Relaxed structures: Pm-3m SrTl(111) on Cmc21 Zn2PN3(100)

2 cells of SrTl(111) on 2 of Zn2PN3(100), with [10-1] along [010]; the film is strained by −0.4% and −4.7% in the plane and +1.5% along its normal. The learned potential PET-MAD placed the film on the substrate, for up to three pairs of terminations. DFT then relaxed up to 6 Å on each side of the interface, with the rest of the substrate held and the rest of the film rigid, and the same atoms of each slab alone.

The interface (48 N, 16 P, 10 Sr, 10 Tl and 32 Zn atoms), relaxed in r2SCAN+rVV10:
116
Lattice="0 5.4378 0 -9.8398 0 0 0 0 43.2" pbc="T T F"
N -7.852 1.644 7.063
N -2.932 1.644 7.063
Zn -9.748 1.952 7.149
Zn -4.828 1.952 7.149
N -5.393 3.795 7.064
N -0.473 3.795 7.064
Zn -7.286 3.486 7.152
Zn -2.366 3.486 7.152
N -5.73 0.652 8.432
N -0.81 0.652 8.432
P -7.446 0.882 8.414
P -2.526 0.882 8.414
P -4.986 4.558 8.414
P -0.066 4.558 8.414
N -8.19 4.788 8.434
N -3.27 4.788 8.434
N -7.843 1.648 9.792
N -2.923 1.648 9.792
N -5.383 3.79 9.791
N -0.463 3.79 9.791
Zn -9.835 1.855 10.015
Zn -4.915 1.855 10.015
Zn -7.375 3.583 10.014
Zn -2.455 3.583 10.014
Zn -7.383 0.866 11.564
Zn -2.463 0.866 11.564
Zn -4.925 4.571 11.564
Zn -0.005 4.571 11.564
N -5.39 1.066 11.768
N -0.47 1.066 11.768
N -7.85 4.371 11.768
N -2.93 4.371 11.768
P -4.982 1.851 13.112
P -0.062 1.851 13.112
N -8.201 2.075 13.112
N -3.281 2.075 13.112
N -5.741 3.363 13.112
N -0.821 3.363 13.112
P -7.442 3.587 13.112
P -2.522 3.587 13.112
N -5.39 1.066 14.456
N -0.47 1.066 14.456
N -7.85 4.371 14.456
N -2.93 4.371 14.456
Zn -7.38 0.866 14.646
Zn -2.46 0.866 14.646
Zn -4.92 4.572 14.646
Zn -0.001 4.572 14.646
Zn -4.92 1.853 16.233
Zn -0.001 1.853 16.233
Zn -7.38 3.584 16.233
Zn -2.46 3.584 16.233
N -7.85 1.653 16.423
N -2.93 1.653 16.423
N -5.39 3.785 16.423
N -0.47 3.785 16.423
N -5.741 0.644 17.767
N -0.821 0.644 17.767
P -7.442 0.868 17.767
P -2.522 0.868 17.767
P -4.982 4.57 17.767
P -0.062 4.57 17.767
N -8.201 4.794 17.767
N -3.281 4.794 17.767
N -2.943 1.644 19.118
N -7.84 1.655 19.117
N -5.376 3.774 19.113
N -0.493 3.78 19.101
Zn -4.939 1.828 19.349
Zn -9.825 1.866 19.273
Zn -7.363 3.586 19.285
Zn -2.484 3.575 19.31
Zn -0.028 4.6 20.825
Zn -7.387 0.866 20.915
Zn -2.462 0.861 20.89
Zn -4.886 4.559 20.893
N -0.461 1.108 21.046
N -7.897 4.375 21.025
N -5.409 1.001 21.148
N -2.901 4.362 21.109
N -5.754 3.356 22.264
P -4.995 1.874 22.444
P -0.054 1.894 22.394
N -3.279 2.024 22.382
P -7.409 3.614 22.363
N -8.197 2.095 22.454
N -0.784 3.407 22.45
P -2.542 3.553 22.462
Zn -9.56 4.844 23.581
N -0.54 1.126 23.738
N -7.707 4.446 23.726
N -5.409 1.36 23.934
N -2.9 4.174 23.879
Zn -2.46 0.617 23.969
Zn -7.411 1.102 24.225
Sr -5.321 4.295 24.614
Sr -1.15 2.935 25.427
Zn -4.12 1.59 25.451
Tl -8.858 0.353 26.69
Tl -4.165 3.004 27.645
Sr -7.411 2.964 27.91
Sr -2.351 0.238 28.016
Tl -5.656 0.282 29.074
Tl -0.826 2.862 29.3
Sr -8.852 0.205 30.415
Sr -3.953 2.938 30.781
Tl -2.255 0.211 31.585
Tl -7.175 2.93 31.585
Sr -5.519 0.208 32.797
Sr -0.599 2.927 32.797
Tl -8.783 0.209 34.358
Tl -3.863 2.928 34.358
Sr -2.183 0.208 35.389
Sr -7.103 2.927 35.389
Tl -5.392 0.213 36.142
Tl -0.472 2.932 36.142

The strained slab of Pm-3m SrTl(111) alone (10 Sr and 10 Tl atoms), relaxed in r2SCAN+rVV10:
20
Lattice="0 5.4378 0 -9.8398 0 0 0 0 24" pbc="T T F"
Sr -5.729 0.152 6.79
Sr -0.797 2.868 6.799
Tl -8.991 0.155 8.013
Tl -4.076 2.871 8.007
Sr -2.398 0.15 9.177
Sr -7.314 2.87 9.181
Tl -5.633 0.154 10.321
Tl -0.707 2.87 10.322
Sr -8.909 0.15 11.59
Sr -3.986 2.869 11.581
Tl -2.329 0.151 12.654
Tl -7.249 2.87 12.654
Sr -5.593 0.148 13.865
Sr -0.673 2.867 13.865
Tl -8.857 0.149 15.427
Tl -3.937 2.868 15.427
Sr -2.258 0.148 16.458
Sr -7.178 2.867 16.458
Tl -5.466 0.153 17.21
Tl -0.546 2.872 17.21

The interface (48 N, 16 P, 10 Sr, 10 Tl and 32 Zn atoms), relaxed in r2SCAN+rVV10:
116
Lattice="0 5.4378 0 -9.8398 0 0 0 0 43.2" pbc="T T F"
N -7.852 1.644 6.954
N -2.932 1.644 6.954
Zn -9.748 1.952 7.041
Zn -4.828 1.952 7.041
Zn -7.286 3.486 7.043
Zn -2.366 3.486 7.043
N -5.393 3.795 6.955
N -0.473 3.795 6.955
N -5.73 0.652 8.324
N -0.81 0.652 8.324
P -7.446 0.882 8.305
P -2.526 0.882 8.305
P -4.986 4.558 8.306
P -0.066 4.558 8.306
N -8.19 4.788 8.325
N -3.27 4.788 8.325
N -7.843 1.648 9.683
N -2.923 1.648 9.683
N -5.383 3.79 9.682
N -0.463 3.79 9.682
Zn -9.835 1.855 9.906
Zn -4.915 1.855 9.906
Zn -7.375 3.583 9.906
Zn -2.455 3.583 9.906
Zn -7.383 0.866 11.456
Zn -2.463 0.866 11.456
Zn -4.925 4.571 11.456
Zn -0.005 4.571 11.456
N -5.39 1.066 11.66
N -0.47 1.066 11.66
N -7.85 4.371 11.66
N -2.93 4.371 11.66
P -4.982 1.851 13.004
P -0.062 1.851 13.004
N -8.201 2.075 13.004
N -3.281 2.075 13.004
N -5.741 3.363 13.004
N -0.821 3.363 13.004
P -7.442 3.587 13.004
P -2.522 3.587 13.004
N -5.39 1.066 14.348
N -0.47 1.066 14.348
N -7.85 4.371 14.348
N -2.93 4.371 14.348
Zn -7.38 0.866 14.538
Zn -2.46 0.866 14.538
Zn -4.92 4.572 14.538
Zn -0.001 4.572 14.538
Zn -4.92 1.853 16.124
Zn -0.001 1.853 16.124
Zn -7.38 3.584 16.124
Zn -2.46 3.584 16.124
N -7.85 1.653 16.314
N -2.93 1.653 16.314
N -5.39 3.785 16.314
N -0.47 3.785 16.314
N -5.741 0.644 17.658
N -0.821 0.644 17.658
P -7.442 0.868 17.658
P -2.522 0.868 17.658
P -4.982 4.57 17.658
P -0.062 4.57 17.658
N -8.201 4.794 17.658
N -3.281 4.794 17.658
N -7.855 1.657 19.001
N -2.93 1.654 19.006
N -5.388 3.788 19.007
N -0.473 3.779 19.002
Zn -0.006 1.849 19.204
Zn -4.918 1.859 19.196
Zn -7.377 3.582 19.183
Zn -2.462 3.585 19.189
Zn -7.378 0.865 20.76
Zn -2.46 0.87 20.784
Zn -4.925 4.587 20.787
Zn -0.003 4.552 20.782
N -7.85 4.369 20.943
N -0.467 1.044 20.972
N -5.39 1.086 20.972
N -2.932 4.375 20.956
P -0.065 1.804 22.343
P -4.983 1.873 22.327
N -8.194 2.081 22.315
N -3.275 2.079 22.327
N -0.836 3.329 22.31
N -5.737 3.397 22.314
P -7.438 3.608 22.309
P -2.535 3.599 22.313
N -7.894 4.418 23.621
N -2.962 4.417 23.648
Zn -7.342 0.877 23.707
N -0.406 1.005 23.697
N -5.375 1.121 23.691
Zn -2.4 0.901 23.881
Zn -0.013 4.412 23.856
Zn -4.914 4.606 23.948
Tl -1.904 3.473 25.652
Tl -6.876 4.546 25.902
Sr -4.927 1.975 26
Sr -0.021 0.833 26.197
Tl -3.311 5.259 27.908
Tl -8.261 2.985 28.101
Sr -1.797 2.678 29.042
Sr -6.647 0.193 29.055
Tl -5.067 2.888 30.021
Tl -0.138 5.422 29.995
Sr -3.396 0.078 31.379
Sr -8.316 2.797 31.379
Tl -6.674 0.081 32.628
Tl -1.754 2.8 32.628
Sr -0.067 0.078 33.742
Sr -4.987 2.797 33.742
Tl -3.298 0.086 34.923
Tl -8.218 2.805 34.923
Sr -6.579 0.08 36.136
Sr -1.659 2.799 36.136

The strained slab of Pm-3m SrTl(111) alone (10 Sr and 10 Tl atoms), relaxed in r2SCAN+rVV10:
20
Lattice="0 5.4378 0 -9.8398 0 0 0 0 24" pbc="T T F"
Tl -6.746 0.083 6.838
Tl -1.815 2.806 6.84
Sr -0.111 0.086 7.525
Sr -5.026 2.802 7.472
Tl -3.373 0.084 8.601
Tl -8.272 2.804 8.594
Sr -6.613 0.085 10.184
Sr -1.695 2.804 10.185
Tl -0.033 0.086 11.299
Tl -4.952 2.805 11.289
Sr -3.303 0.085 12.441
Sr -8.223 2.804 12.441
Tl -6.581 0.088 13.69
Tl -1.661 2.807 13.69
Sr -9.814 0.085 14.805
Sr -4.894 2.804 14.805
Tl -3.204 0.093 15.985
Tl -8.124 2.812 15.985
Sr -6.485 0.087 17.199
Sr -1.565 2.806 17.199
